Relaxed crystal structures

LuTiO3Cl (C2/m), relaxed in r2SCAN:
{"group": "C2/m", "cell": {"a": 9.801, "b": 3.838, "c": 9.631, "beta": 106.45}, "sites": [["Lu", "4i", 0.2264, 0, 0.2033], ["Ti", "4i", 0.3821, 0, 0.5728], ["O", "4i", 0.1694, 0, 0.4336], ["O", "4i", 0.3491, 0, 0.7539], ["O", "4i", 0.4226, 0, 0.3738], ["Cl", "4i", 0.1142, 0, 0.9066]]}

LuOI (P4/nmm), relaxed in r2SCAN:
{"group": "P4/nmm", "origin": 2, "cell": {"a": 3.869, "c": 9.527}, "sites": [["Lu", "2c", 0.25, 0.25, 0.112], ["O", "2a", 0.75, 0.25, 0], ["I", "2c", 0.25, 0.25, 0.6889]]}

LuTiO3Br (C2/m), relaxed in r2SCAN:
{"group": "C2/m", "cell": {"a": 9.83, "b": 3.878, "c": 10.022, "beta": 106.53}, "sites": [["Lu", "4i", 0.2248, 0, 0.2157], ["Ti", "4i", 0.3814, 0, 0.5688], ["O", "4i", 0.1693, 0, 0.4363], ["O", "4i", 0.3447, 0, 0.7408], ["O", "4i", 0.423, 0, 0.3783], ["Br", "4i", 0.1094, 0, 0.901]]}

LuTiNbO6 (Cm), relaxed in r2SCAN:
{"group": "Cm", "cell": {"a": 9.908, "b": 3.757, "c": 6.918, "beta": 117.7}, "sites": [["Lu", "2a", 0, 0, 0], ["Ti", "2a", 0.7985, 0, 0.3466], ["Nb", "2a", 0.1576, 0, 0.602], ["O", "2a", 0.9558, 0, 0.2818], ["O", "2a", -0.0018, 0, 0.6748], ["O", "2a", 0.6354, 0, 0.0785], ["O", "2a", 0.3317, 0, 0.8692], ["O", "2a", 0.2599, 0, 0.3814], ["O", "2a", 0.6821, 0, 0.5481]]}

LuTi2O5Cl (Cm), relaxed in r2SCAN:
{"group": "Cm", "cell": {"a": 9.797, "b": 3.809, "c": 6.829, "beta": 111.49}, "sites": [["Lu", "2a", 0, 0, 0], ["Ti", "2a", 0.7526, 0, 0.3595], ["Ti", "2a", 0.0733, 0, 0.5267], ["O", "2a", 0.9195, 0, 0.2704], ["O", "2a", 0.9394, 0, 0.6527], ["O", "2a", 0.6067, 0, 0.0938], ["Cl", "2a", 0.2752, 0, 0.8916], ["O", "2a", 0.221, 0, 0.3691], ["O", "2a", 0.623, 0, 0.5273]]}

LuTi2O5Br (Cm), relaxed in r2SCAN:
{"group": "Cm", "cell": {"a": 9.878, "b": 3.835, "c": 6.878, "beta": 110.14}, "sites": [["Lu", "2a", 0, 0, 0], ["Ti", "2a", 0.7426, 0, 0.3589], ["Ti", "2a", 0.059, 0, 0.5159], ["O", "2a", 0.9111, 0, 0.2671], ["O", "2a", 0.931, 0, 0.6507], ["O", "2a", 0.6007, 0, 0.0993], ["Br", "2a", 0.267, 0, 0.8894], ["O", "2a", 0.214, 0, 0.3681], ["O", "2a", 0.6103, 0, 0.5183]]}
